Relaxed structures from a DFT study of these cases:
- an O vacancy with added 2 H near the interface of amorphous Al2O3 on bixbyite In2O3(001)
- an O vacancy near the interface of amorphous Al2O3 on bixbyite In2O3(001)

They can include metastable forms and reference structures, such as a clean host or a free molecule. Learned potentials proposed many of the starting structures, and made any amorphous part.

A periodic cell (Al44H2In48O137, charge +4), relaxed in r2SCAN:
231
Lattice="10.1571 0 0 0 10.1571 0 0 0 26.5713" pbc="T T T"
O 6.53 4.051 0.107
O 2.002 4.584 0.292
O 3.893 9.483 0.352
In 2.708 7.778 0.916
In 0.097 5 1.024
In 0.24 9.831 1.021
In 7.905 2.708 1.059
In 7.6 7.764 1.097
In 5.319 0.585 1.211
In 2.724 2.807 1.191
In 5.331 5.438 1.197
O 9.335 1.236 2.063
O 6.318 9.103 2.124
O 4.22 4.051 2.226
O 1.205 6.435 2.177
O 8.773 4.136 2.447
O 4.005 6.811 2.35
O 1.731 9.175 2.427
O 3.688 1.347 2.537
O 6.782 6.342 2.499
O 9.079 8.661 2.455
O 6.534 1.752 2.606
O 1.421 3.619 2.689
In 7.839 0.124 3.256
In 2.664 5.252 3.269
In 9.99 2.652 3.588
In 0.487 7.79 3.61
In 5.539 7.761 3.621
In 4.936 2.671 3.703
In 2.679 0.175 3.949
In 7.782 5.206 3.971
O 8.748 1.245 4.845
O 1.35 1.705 4.806
O 6.449 3.665 4.806
O 9.12 6.788 4.755
O 4.061 8.747 4.803
O 6.82 9.201 4.839
O 3.67 4.16 4.898
O 1.733 6.341 4.957
O 9.196 3.979 5.204
O 6.344 6.442 5.239
O 1.297 9.102 5.246
O 4.111 1.343 5.293
In 2.683 2.744 6.138
In 0.12 5.509 6.08
In 2.744 7.777 6.129
In 7.808 7.788 6.121
In 0.144 0.508 6.153
In 7.782 2.666 6.162
In 5.256 4.87 6.168
In 5.286 9.988 6.165
O 6.36 1.351 7.201
O 1.295 4.173 7.221
O 4.1 6.383 7.165
O 9.204 9.134 7.179
O 1.688 1.373 7.512
O 6.817 4.117 7.539
O 8.861 6.341 7.519
O 9.115 1.748 7.631
O 6.485 8.742 7.596
O 4.039 3.619 7.69
O 3.718 9.158 7.753
O 1.552 7.03 7.921
In 7.779 0.198 8.399
In 2.783 5.181 8.455
H 1.999 7.632 8.554
In 5.026 7.649 8.59
In 5.607 2.696 8.738
In 0.48 2.77 8.706
In 9.838 7.826 8.754
In 2.568 0.269 8.989
In 7.807 5.21 9.038
O 6.47 6.748 9.81
O 1.442 8.793 9.844
O 3.981 1.582 9.923
O 9.131 3.688 9.871
O 6.803 1.317 9.975
O 1.761 4.163 9.995
O 3.679 6.58 9.962
O 8.737 9.243 9.962
O 1.217 1.41 10.317
O 6.343 4.039 10.321
O 9.209 6.454 10.31
In 7.811 2.74 11.301
In 0.122 4.883 11.302
In 5.257 5.597 11.318
In 7.758 7.741 11.281
In 0.118 10.049 11.334
In 5.215 0.81 11.405
In 2.638 2.709 11.373
In 2.497 7.715 11.362
O 5.798 8.982 11.515
H 5.146 8.343 11.854
O 4.115 4.064 12.225
O 1.155 6.431 12.347
O 9.21 1.425 12.4
O 8.701 4.185 12.628
O 9.015 8.804 12.629
O 1.697 9.236 12.584
O 6.494 1.764 12.728
O 1.332 3.699 12.747
O 6.712 6.48 12.657
O 4.007 6.96 12.675
O 3.622 1.361 12.851
In 7.785 0.182 13.528
In 2.639 5.307 13.491
In 0.383 7.728 13.929
In 4.886 2.769 13.978
In 9.97 2.822 13.953
In 7.823 5.344 14.18
In 5.313 7.611 14.244
In 2.459 0.145 14.316
O 6.905 8.917 14.745
O 3.771 4.319 14.876
O 8.833 7.02 14.881
O 4.058 9.069 15.043
O 1.016 1.592 15.113
O 6.682 3.559 15.096
O 1.927 6.596 15.083
O 5.75 1.224 15.22
O 8.622 1.157 15.237
O 0.884 9.223 15.243
O 9.283 4.217 15.333
O 6.043 6.048 15.33
Al 7.185 1.996 15.833
Al 7.954 8.135 15.949
Al 4.698 0.161 16.14
Al 10.05 0.268 16.125
O 3.285 1.219 16.215
O 1.555 3.916 16.392
Al 6.097 4.675 16.382
Al 3.16 4.662 16.49
Al 1.848 2.119 16.746
Al 10.129 4.739 16.773
Al 1.704 7.101 16.782
O 9.088 9.094 16.932
O 4.699 3.926 17.166
O 0.094 6.454 17.217
O 7.027 7.571 17.315
O 7.537 4.835 17.436
O 0.599 1.101 17.564
O 7.266 2.053 17.569
O 2.919 6.021 17.597
O 5.569 9.873 17.568
O 1.482 8.459 17.928
O 2.457 2.833 18.429
O 9.773 3.881 18.351
Al 7.619 6.323 18.401
Al 9.866 8.165 18.358
Al 8.02 3.388 18.511
Al 5.851 8.265 18.583
Al 6.503 0.781 18.733
Al 4.195 3.13 18.664
O 4.129 7.958 18.92
Al 0.763 0.719 19.315
Al 2.596 8.708 19.304
O 4.995 1.725 19.388
Al 1.109 3.596 19.404
Al 3.397 6.211 19.443
O 6.21 6.564 19.369
O 8.912 6.978 19.438
O 6.836 9.377 19.586
O 9.768 9.535 19.603
O 2.466 0.257 19.73
O 6.897 3.884 19.733
O 4.3 4.545 19.678
O 7.726 1.45 19.996
O 0.338 2.2 20.215
O 1.904 4.893 20.264
O 2.1 7.323 20.255
Al 5.974 5.31 20.609
Al 8.253 9.834 20.664
Al 3.963 0.981 20.806
Al 6.536 2.554 20.955
O 4.314 6.286 21.196
Al 8.598 6.795 21.26
O 3.136 2.474 21.509
Al 3.738 4.233 21.463
Al 9.342 2.279 21.641
Al 1.68 6.184 21.635
O 5.582 1.215 21.744
O 7.341 5.683 21.724
O 5.486 3.948 21.814
O 7.924 8.379 21.796
O 3.759 9.504 21.77
O 9.201 0.538 22.013
O 10.078 6.122 22.003
O 7.818 2.959 22.105
Al 4.025 7.732 22.2
O 0.211 3.406 22.556
O 2.553 4.684 22.722
O 2.424 7.367 22.841
Al 1.889 2.866 22.853
O 1.519 0.984 22.95
Al 6.974 4.239 23.093
Al 2.955 10.155 23.209
Al 6.978 8.295 23.344
Al 0.037 0.069 23.399
Al 9.982 4.977 23.417
Al 5.763 1.179 23.493
O 5.249 7.746 23.49
O 0.142 8.567 23.954
O 6.934 10.018 23.981
O 4.134 0.925 24.125
O 6.204 2.73 24.162
O 8.46 4.67 24.176
O 6.144 5.394 24.168
O 7.979 7.368 24.437
Al 1.781 7.71 24.521
O 1.739 3.154 24.638
O 0.882 5.892 24.574
O 2.514 9.356 24.663
O 9.529 1.056 24.778
Al 4.868 6.391 24.876
Al 2.374 4.895 25.158
Al 7.514 5.786 25.261
Al 7.962 0.352 25.363
O 4.158 4.617 25.373
O 3.165 6.829 25.432
Al 9.479 7.764 25.384
Al 0.509 2.252 25.557
Al 5.312 3.286 25.565
Al 3.256 0.48 25.744
O 6.048 6.766 26.287
O 0.902 8.075 26.345
O 8.642 9.147 26.301
O 4.26 2.021 26.432
O 1.626 1.176 26.535
O 6.981 1.172 26.511
O 8.816 6.341 26.545
O 9.646 3.235 26.55

A periodic cell (Al44H2In48O137, charge +3, net moment 1 μB), relaxed in r2SCAN:
231
Lattice="10.1571 0 0 0 10.1571 0 0 0 26.5713" pbc="T T T"
O 6.521 4.052 0.103
O 1.987 4.58 0.274
O 3.885 9.485 0.347
In 2.697 7.779 0.917
In 0.09 4.996 1.026
In 0.228 9.832 1.02
In 7.894 2.709 1.063
In 7.593 7.764 1.096
In 5.308 0.587 1.211
In 2.714 2.812 1.186
In 5.321 5.44 1.196
O 9.325 1.238 2.06
O 6.312 9.106 2.116
O 4.209 4.051 2.218
O 1.198 6.437 2.172
O 3.998 6.808 2.342
O 8.762 4.137 2.445
O 1.721 9.175 2.416
O 3.675 1.352 2.527
O 6.776 6.342 2.492
O 9.071 8.661 2.451
O 6.523 1.753 2.602
O 1.404 3.625 2.677
In 7.832 0.126 3.261
In 2.655 5.251 3.275
In 9.983 2.654 3.595
In 0.478 7.79 3.613
In 5.533 7.763 3.617
In 4.924 2.676 3.705
In 2.669 0.178 3.944
In 7.775 5.21 3.975
O 8.747 1.248 4.842
O 1.345 1.71 4.808
O 6.442 3.67 4.799
O 9.112 6.79 4.758
O 4.047 8.752 4.769
O 6.811 9.201 4.831
O 3.659 4.158 4.889
O 1.722 6.345 4.951
O 9.192 3.986 5.201
O 6.339 6.445 5.227
O 1.282 9.106 5.229
O 4.103 1.345 5.279
In 0.116 5.513 6.092
In 2.739 7.785 6.121
In 7.795 7.79 6.128
In 0.146 0.51 6.168
In 2.68 2.737 6.152
In 7.777 2.671 6.164
In 5.247 4.878 6.168
In 5.269 9.988 6.161
O 6.353 1.357 7.182
O 1.29 4.165 7.218
O 4.096 6.392 7.156
O 9.192 9.135 7.174
O 1.696 1.357 7.531
O 6.821 4.131 7.528
O 8.855 6.349 7.525
O 9.113 1.748 7.627
O 6.465 8.744 7.586
O 4.042 3.631 7.664
O 3.69 9.161 7.68
O 1.541 7.024 7.907
In 7.765 0.196 8.392
In 2.78 5.175 8.458
H 1.989 7.616 8.545
In 4.983 7.676 8.602
In 5.606 2.71 8.729
In 0.481 2.759 8.718
In 9.835 7.835 8.764
In 2.597 0.244 9.021
In 7.805 5.22 9.046
O 6.461 6.796 9.823
O 3.981 1.655 9.891
O 9.13 3.688 9.872
O 1.385 8.79 9.854
O 6.795 1.316 9.953
O 1.743 4.159 9.993
O 3.667 6.539 9.951
O 8.711 9.241 9.964
O 1.215 1.403 10.326
O 6.366 4.057 10.297
O 9.218 6.448 10.324
In 5.182 0.746 11.342
In 7.802 2.74 11.296
In 0.134 4.883 11.317
In 5.266 5.597 11.294
In 7.777 7.726 11.302
In 0.087 10.064 11.322
In 2.642 2.697 11.362
In 2.553 7.786 11.357
O 5.997 9.041 11.85
H 5.276 8.386 11.875
O 4.123 4.053 12.16
O 9.172 1.415 12.408
O 1.197 6.452 12.382
O 8.723 4.161 12.637
O 9.005 8.826 12.646
O 1.631 9.235 12.638
O 6.448 1.769 12.675
O 1.334 3.679 12.747
O 6.742 6.424 12.655
O 4.036 6.958 12.664
O 3.617 1.327 12.837
In 2.706 5.274 13.416
In 7.696 0.184 13.527
In 0.347 7.781 13.851
In 4.906 2.721 13.951
In 9.991 2.772 13.961
In 7.843 5.306 14.188
In 5.361 7.603 14.209
In 2.517 0.096 14.317
O 3.785 4.231 14.808
O 6.939 8.882 14.777
O 8.879 6.994 14.868
O 1.038 1.463 15.092
O 6.7 3.536 15.107
O 4.104 9.047 15.053
O 8.662 1.114 15.232
O 5.821 1.18 15.197
O 9.311 4.183 15.346
O 6.07 6.045 15.322
O 2.228 6.338 15.259
O 1.057 8.992 15.394
Al 7.239 1.982 15.836
Al 7.985 8.099 15.956
Al 4.744 0.152 16.133
Al 10.13 0.195 16.124
O 3.333 1.214 16.211
Al 3.075 4.895 16.319
O 1.58 3.888 16.392
Al 6.068 4.665 16.363
Al 1.901 2.121 16.753
Al 0.024 4.753 16.762
Al 1.716 7.221 16.753
O 9.119 9.072 16.923
O 4.622 4.034 17.125
O 0.119 6.488 17.177
O 7.042 7.582 17.331
O 7.512 4.843 17.426
O 0.634 1.086 17.547
O 7.282 2.062 17.574
O 5.582 9.885 17.582
O 2.868 6.074 17.674
O 1.473 8.493 18.003
O 9.781 3.917 18.349
Al 7.604 6.317 18.406
Al 9.869 8.156 18.376
O 2.44 2.799 18.464
Al 8.025 3.421 18.492
Al 4.166 3.188 18.604
Al 5.855 8.282 18.596
Al 6.499 0.804 18.742
O 4.138 7.994 18.966
Al 0.764 0.722 19.301
O 4.992 1.784 19.371
Al 1.11 3.597 19.406
Al 3.39 6.225 19.437
O 6.21 6.584 19.386
O 8.913 6.963 19.438
Al 2.598 8.719 19.361
O 6.829 9.396 19.6
O 9.751 9.546 19.607
O 6.919 3.91 19.736
O 4.3 4.563 19.674
O 2.461 0.273 19.759
O 7.719 1.46 20.013
O 0.315 2.201 20.202
O 1.908 4.869 20.313
O 2.102 7.32 20.291
Al 5.957 5.319 20.61
Al 8.246 9.844 20.668
Al 3.948 1.012 20.788
Al 6.517 2.573 20.941
O 4.308 6.284 21.211
Al 8.587 6.793 21.26
O 3.12 2.484 21.52
Al 3.71 4.246 21.451
Al 9.316 2.282 21.623
O 5.564 1.226 21.732
O 7.326 5.69 21.735
Al 1.675 6.181 21.656
O 5.47 3.952 21.807
O 7.92 8.38 21.796
O 3.752 9.506 21.768
O 9.186 0.544 22.02
O 10.067 6.122 22.008
O 7.797 2.963 22.107
Al 4.014 7.736 22.2
O 0.194 3.405 22.549
O 2.55 4.687 22.757
O 1.508 0.984 22.948
Al 1.873 2.865 22.852
O 2.419 7.368 22.857
Al 6.955 4.244 23.088
Al 2.947 0.002 23.202
Al 6.968 8.295 23.339
Al 0.026 0.074 23.398
Al 9.965 4.973 23.416
Al 5.751 1.185 23.479
O 5.24 7.751 23.492
O 0.13 8.57 23.952
O 6.923 10.022 23.974
O 4.127 0.925 24.12
O 6.188 2.732 24.158
O 8.444 4.669 24.177
O 6.13 5.395 24.169
O 7.967 7.367 24.434
Al 1.772 7.717 24.529
O 1.72 3.147 24.635
O 0.864 5.893 24.573
O 2.503 9.364 24.661
O 9.517 1.056 24.78
Al 4.855 6.395 24.876
Al 2.362 4.889 25.137
Al 7.5 5.786 25.261
Al 7.948 0.352 25.359
O 4.146 4.62 25.375
O 3.156 6.835 25.435
Al 9.468 7.762 25.379
Al 0.495 2.25 25.56
Al 5.301 3.289 25.562
Al 3.248 0.483 25.74
O 6.038 6.768 26.284
O 0.892 8.075 26.338
O 8.63 9.146 26.296
O 4.249 2.023 26.426
O 1.615 1.176 26.534
O 6.969 1.174 26.507
O 9.631 3.235 26.548
O 8.806 6.341 26.542

A periodic cell (Al44H2In48O137, charge +4), relaxed in r2SCAN:
231
Lattice="10.1571 0 0 0 10.1571 0 0 0 26.5713" pbc="T T T"
O 6.533 4.055 0.106
O 1.998 4.592 0.28
O 3.89 9.485 0.351
In 2.705 7.779 0.911
In 0.095 5.006 1.01
In 0.235 9.832 1.016
In 7.902 2.711 1.057
In 7.593 7.766 1.093
In 5.315 0.587 1.208
In 2.72 2.815 1.18
In 5.319 5.439 1.185
O 9.331 1.237 2.061
O 6.313 9.106 2.124
O 4.215 4.054 2.222
O 1.199 6.436 2.174
O 3.999 6.812 2.348
O 8.773 4.14 2.443
O 1.726 9.175 2.424
O 3.684 1.351 2.533
O 6.773 6.342 2.494
O 9.073 8.662 2.453
O 6.531 1.755 2.605
O 1.421 3.62 2.684
In 7.835 0.126 3.251
In 2.659 5.254 3.262
In 9.988 2.656 3.579
In 0.481 7.792 3.604
In 5.533 7.761 3.614
In 4.931 2.675 3.696
In 2.674 0.18 3.94
In 7.777 5.209 3.962
O 8.743 1.247 4.84
O 1.345 1.709 4.8
O 6.444 3.671 4.799
O 9.115 6.791 4.754
O 4.057 8.751 4.798
O 6.817 9.204 4.836
O 3.665 4.165 4.894
O 1.728 6.344 4.954
O 9.192 3.981 5.198
O 6.34 6.447 5.237
O 1.292 9.105 5.242
O 4.106 1.347 5.289
In 0.139 0.512 6.145
In 2.678 2.748 6.13
In 0.116 5.511 6.071
In 2.739 7.78 6.12
In 7.803 7.791 6.116
In 7.777 2.67 6.15
In 5.251 4.874 6.161
In 5.282 9.992 6.154
O 6.355 1.354 7.191
O 1.291 4.178 7.217
O 4.093 6.386 7.162
O 9.201 9.136 7.176
O 1.68 1.38 7.505
O 6.815 4.122 7.529
O 8.863 6.344 7.522
O 9.109 1.754 7.627
O 6.479 8.747 7.591
O 4.033 3.625 7.687
O 3.708 9.158 7.746
O 1.549 7.039 7.92
In 7.774 0.201 8.385
In 2.777 5.186 8.45
H 2.01 7.633 8.547
In 5.019 7.653 8.583
In 5.607 2.701 8.723
In 0.473 2.781 8.695
In 9.838 7.828 8.752
In 2.557 0.267 8.975
In 7.812 5.207 9.03
O 6.469 6.744 9.793
O 3.975 1.579 9.897
O 9.132 3.694 9.871
O 1.433 8.799 9.86
O 6.804 1.318 9.963
O 1.749 4.181 9.994
O 3.666 6.594 9.959
O 8.725 9.242 9.954
O 1.209 1.415 10.303
O 6.353 4.039 10.306
O 9.223 6.464 10.328
In 7.809 2.744 11.296
In 0.118 4.883 11.319
In 5.259 5.594 11.295
In 7.738 7.741 11.269
In 0.091 10.073 11.313
In 5.213 0.803 11.371
In 2.639 2.703 11.351
In 2.477 7.71 11.371
O 5.786 8.973 11.493
H 5.134 8.339 11.845
O 4.109 4.061 12.16
O 9.192 1.427 12.405
O 1.152 6.432 12.437
O 8.702 4.177 12.632
O 6.709 6.468 12.647
O 8.975 8.835 12.616
O 1.645 9.23 12.597
O 6.477 1.766 12.706
O 1.326 3.679 12.731
O 4.001 6.964 12.662
O 3.626 1.328 12.819
In 7.738 0.202 13.549
In 2.686 5.26 13.454
In 0.302 7.803 13.858
In 4.9 2.707 13.984
In 9.99 2.797 13.966
In 7.82 5.316 14.185
In 5.31 7.586 14.241
In 2.491 0.118 14.31
O 6.919 8.876 14.733
O 3.757 4.189 14.816
O 8.85 7.001 14.866
O 4.088 9.069 15.029
O 1.037 1.514 15.092
O 6.692 3.538 15.107
O 8.657 1.134 15.24
O 5.82 1.174 15.203
O 9.294 4.196 15.336
O 6.041 6.023 15.315
O 2.299 6.346 15.308
O 0.984 9.088 15.305
Al 7.228 1.991 15.845
Al 7.963 8.113 15.95
Al 4.729 0.154 16.136
Al 10.11 0.223 16.122
O 3.326 1.223 16.193
Al 3.09 4.859 16.347
O 1.566 3.894 16.389
Al 6.082 4.659 16.386
Al 1.895 2.13 16.755
Al 10.155 4.728 16.773
Al 1.739 7.114 16.841
O 9.106 9.079 16.912
O 4.633 4.018 17.132
O 0.11 6.46 17.168
O 7.028 7.569 17.316
O 7.529 4.834 17.433
O 0.634 1.087 17.547
O 7.27 2.063 17.576
O 5.578 9.876 17.573
O 2.87 6.002 17.732
O 1.476 8.468 17.977
O 9.781 3.899 18.362
Al 7.61 6.316 18.406
Al 9.861 8.176 18.369
O 2.441 2.807 18.461
Al 8.027 3.397 18.521
Al 4.169 3.184 18.623
Al 5.852 8.274 18.598
Al 6.49 0.801 18.742
O 4.133 7.983 18.95
Al 0.769 0.732 19.308
O 4.984 1.768 19.367
Al 1.118 3.602 19.422
O 6.212 6.579 19.381
O 8.916 6.974 19.43
Al 2.596 8.711 19.352
Al 3.408 6.216 19.475
O 6.833 9.394 19.592
O 9.756 9.555 19.597
O 2.462 0.265 19.749
O 6.912 3.91 19.742
O 4.309 4.552 19.696
O 7.719 1.469 19.996
O 0.325 2.205 20.216
O 1.918 4.862 20.342
O 2.103 7.317 20.29
Al 5.966 5.319 20.62
Al 8.249 9.85 20.666
Al 3.956 1.005 20.793
Al 6.531 2.574 20.953
O 4.32 6.294 21.214
Al 8.596 6.799 21.261
O 3.13 2.476 21.529
Al 3.724 4.234 21.474
Al 9.34 2.288 21.647
O 5.577 1.225 21.732
O 7.336 5.694 21.735
Al 1.678 6.186 21.665
O 5.484 3.953 21.822
O 7.926 8.386 21.793
O 3.756 9.509 21.769
O 9.193 0.546 22.018
O 10.072 6.126 22.011
O 7.815 2.967 22.108
Al 4.023 7.742 22.209
O 0.213 3.411 22.568
O 2.577 4.682 22.786
Al 1.89 2.864 22.87
O 2.427 7.369 22.859
O 1.51 0.985 22.953
Al 6.965 4.243 23.096
Al 2.951 0.005 23.205
Al 6.977 8.298 23.34
Al 0.03 0.071 23.4
Al 9.969 4.98 23.423
Al 5.757 1.184 23.482
O 5.249 7.755 23.497
O 0.138 8.569 23.955
O 6.93 10.023 23.975
O 4.132 0.928 24.122
O 6.199 2.731 24.162
O 8.449 4.669 24.183
O 6.135 5.396 24.172
O 7.974 7.368 24.434
Al 1.778 7.718 24.53
O 0.872 5.894 24.578
O 1.74 3.14 24.653
O 2.509 9.364 24.663
O 9.524 1.055 24.782
Al 4.865 6.402 24.878
Al 2.377 4.89 25.137
Al 7.506 5.789 25.262
Al 7.954 0.353 25.36
O 4.163 4.626 25.403
O 3.164 6.837 25.434
Al 9.474 7.764 25.381
Al 0.504 2.245 25.563
Al 5.313 3.288 25.567
Al 3.254 0.483 25.741
O 6.046 6.775 26.288
O 0.897 8.076 26.344
O 8.636 9.147 26.299
O 4.258 2.022 26.431
O 1.621 1.172 26.542
O 6.976 1.173 26.512
O 8.811 6.344 26.544
O 9.643 3.234 26.551

A periodic cell (Al44H2In48O137, charge +2), relaxed in r2SCAN:
231
Lattice="10.1571 0 0 0 10.1571 0 0 0 26.5713" pbc="T T T"
O 6.515 4.05 0.102
O 1.98 4.57 0.269
O 3.884 9.483 0.345
In 2.692 7.778 0.926
In 0.09 4.988 1.043
In 0.224 9.831 1.028
In 7.889 2.706 1.073
In 7.598 7.763 1.102
In 5.303 0.587 1.219
In 2.713 2.811 1.195
In 5.326 5.44 1.207
O 9.323 1.239 2.063
O 6.315 9.106 2.112
O 4.207 4.048 2.216
O 1.199 6.438 2.174
O 3.999 6.804 2.337
O 1.721 9.177 2.411
O 3.67 1.353 2.526
O 8.756 4.136 2.45
O 6.782 6.341 2.491
O 9.074 8.661 2.452
O 6.519 1.753 2.604
O 1.392 3.63 2.674
In 7.832 0.127 3.276
In 2.655 5.251 3.29
In 9.983 2.652 3.615
In 0.479 7.79 3.628
In 5.536 7.766 3.622
In 4.921 2.679 3.719
In 2.668 0.178 3.953
In 7.777 5.212 3.99
O 4.04 8.751 4.742
O 8.755 1.249 4.846
O 1.349 1.712 4.82
O 6.443 3.674 4.802
O 9.112 6.791 4.765
O 6.807 9.199 4.829
O 3.657 4.157 4.887
O 1.721 6.349 4.953
O 9.195 3.99 5.205
O 6.339 6.445 5.218
O 1.279 9.108 5.222
O 4.103 1.344 5.271
In 0.12 5.515 6.114
In 2.749 7.788 6.131
In 7.786 7.788 6.145
In 0.159 0.509 6.196
In 2.686 2.729 6.177
In 7.779 2.673 6.178
In 5.245 4.891 6.184
In 5.259 9.983 6.17
O 6.35 1.363 7.17
O 1.294 4.157 7.221
O 4.112 6.415 7.172
O 9.185 9.133 7.172
O 6.828 4.136 7.529
O 8.852 6.351 7.528
O 1.715 1.339 7.561
O 9.119 1.745 7.628
O 4.053 3.645 7.641
O 6.453 8.742 7.585
O 3.677 9.178 7.621
O 1.539 7.013 7.9
In 7.752 0.192 8.396
In 2.788 5.174 8.47
H 1.963 7.609 8.552
In 0.491 2.742 8.742
In 5.603 2.717 8.739
In 4.948 7.734 8.664
In 9.831 7.839 8.774
In 2.649 0.229 9.073
In 7.804 5.222 9.059
O 6.463 6.813 9.833
O 1.346 8.785 9.842
O 6.777 1.304 9.94
O 3.977 1.755 9.885
O 9.127 3.679 9.878
O 1.734 4.149 9.992
O 3.674 6.486 9.959
O 8.693 9.239 9.968
O 1.219 1.396 10.348
O 6.376 4.063 10.297
O 9.216 6.437 10.322
In 5.117 0.645 11.288
In 7.782 2.721 11.293
In 0.148 4.891 11.318
In 5.271 5.598 11.29
In 7.794 7.714 11.312
In 2.657 7.895 11.337
In 0.083 10.055 11.32
In 2.646 2.704 11.37
H 5.36 8.399 11.87
O 6.09 9.035 11.978
O 4.136 4.052 12.166
O 1.245 6.483 12.333
O 9.156 1.405 12.408
O 6.403 1.73 12.631
O 8.732 4.144 12.637
O 6.766 6.395 12.656
O 4.062 6.951 12.678
O 9.016 8.819 12.656
O 1.615 9.247 12.665
O 1.339 3.691 12.76
O 3.595 1.334 12.854
In 2.726 5.298 13.388
In 7.67 0.173 13.504
In 0.376 7.769 13.824
In 4.908 2.728 13.908
In 9.991 2.761 13.949
In 7.861 5.302 14.183
In 5.393 7.615 14.189
In 2.529 0.092 14.316
O 3.808 4.261 14.802
O 6.95 8.892 14.805
O 8.903 6.993 14.865
O 1.036 1.442 15.097
O 6.706 3.534 15.095
O 4.11 9.038 15.065
O 8.661 1.104 15.227
O 5.814 1.19 15.195
O 2.186 6.329 15.238
O 6.097 6.065 15.328
O 9.321 4.175 15.352
O 1.087 8.942 15.435
Al 7.24 1.978 15.824
Al 8.001 8.089 15.953
Al 4.748 0.152 16.13
Al 10.135 0.184 16.121
O 3.332 1.204 16.235
Al 6.055 4.665 16.335
Al 3.065 4.918 16.297
O 1.59 3.887 16.4
Al 1.696 7.285 16.697
Al 1.901 2.116 16.751
Al 0.04 4.769 16.753
O 9.126 9.069 16.928
O 4.618 4.042 17.122
O 0.121 6.504 17.185
O 7.054 7.592 17.339
O 7.496 4.847 17.417
O 0.629 1.086 17.548
O 7.288 2.06 17.571
O 2.869 6.111 17.643
O 5.582 9.89 17.586
O 1.47 8.507 18.017
O 9.778 3.928 18.341
Al 7.599 6.316 18.401
Al 9.872 8.143 18.375
O 2.438 2.79 18.47
Al 8.02 3.437 18.468
Al 4.162 3.19 18.59
Al 5.858 8.287 18.59
Al 6.504 0.806 18.738
O 4.142 8.002 18.975
Al 0.76 0.713 19.295
O 4.998 1.794 19.376
Al 1.102 3.593 19.394
Al 3.387 6.232 19.409
O 6.207 6.584 19.385
O 8.907 6.954 19.442
Al 2.599 8.721 19.361
O 6.826 9.397 19.604
O 9.747 9.538 19.613
O 6.924 3.908 19.732
O 4.293 4.567 19.663
O 2.459 0.274 19.766
O 7.718 1.453 20.023
O 0.307 2.196 20.194
O 1.898 4.867 20.3
O 2.105 7.318 20.29
Al 5.952 5.316 20.602
Al 8.243 9.839 20.667
Al 3.943 1.014 20.784
Al 6.508 2.57 20.932
O 4.304 6.278 21.209
Al 8.581 6.788 21.256
Al 3.701 4.251 21.437
O 3.115 2.485 21.517
Al 9.299 2.277 21.605
Al 1.672 6.177 21.647
O 5.556 1.225 21.732
O 7.319 5.685 21.733
O 5.461 3.95 21.797
O 7.915 8.374 21.798
O 3.75 9.503 21.769
O 9.182 0.541 22.021
O 10.063 6.121 22.005
O 7.785 2.958 22.106
Al 4.008 7.731 22.195
O 0.181 3.399 22.536
O 2.535 4.687 22.741
Al 1.862 2.865 22.84
O 1.506 0.982 22.947
O 2.414 7.366 22.855
Al 6.95 4.243 23.083
Al 2.946 0 23.201
Al 6.963 8.293 23.34
Al 0.023 0.076 23.398
Al 9.962 4.968 23.41
Al 5.748 1.185 23.478
O 5.235 7.748 23.49
O 0.127 8.572 23.952
O 6.919 10.021 23.974
O 4.125 0.923 24.121
O 6.182 2.733 24.157
O 8.44 4.668 24.172
O 6.128 5.394 24.166
O 7.963 7.366 24.434
Al 1.769 7.715 24.529
O 1.705 3.15 24.624
O 0.86 5.891 24.568
O 2.501 9.363 24.66
O 9.513 1.057 24.78
Al 4.85 6.387 24.876
Al 2.353 4.888 25.136
Al 7.497 5.784 25.262
Al 7.945 0.352 25.361
O 4.137 4.612 25.355
O 3.151 6.83 25.434
Al 9.466 7.76 25.381
Al 0.491 2.252 25.562
Al 5.295 3.287 25.562
Al 3.245 0.483 25.741
O 6.034 6.761 26.282
O 0.89 8.073 26.335
O 8.629 9.146 26.295
O 4.245 2.022 26.425
O 1.612 1.177 26.53
O 6.965 1.175 26.506
O 9.623 3.235 26.548
O 8.805 6.339 26.541
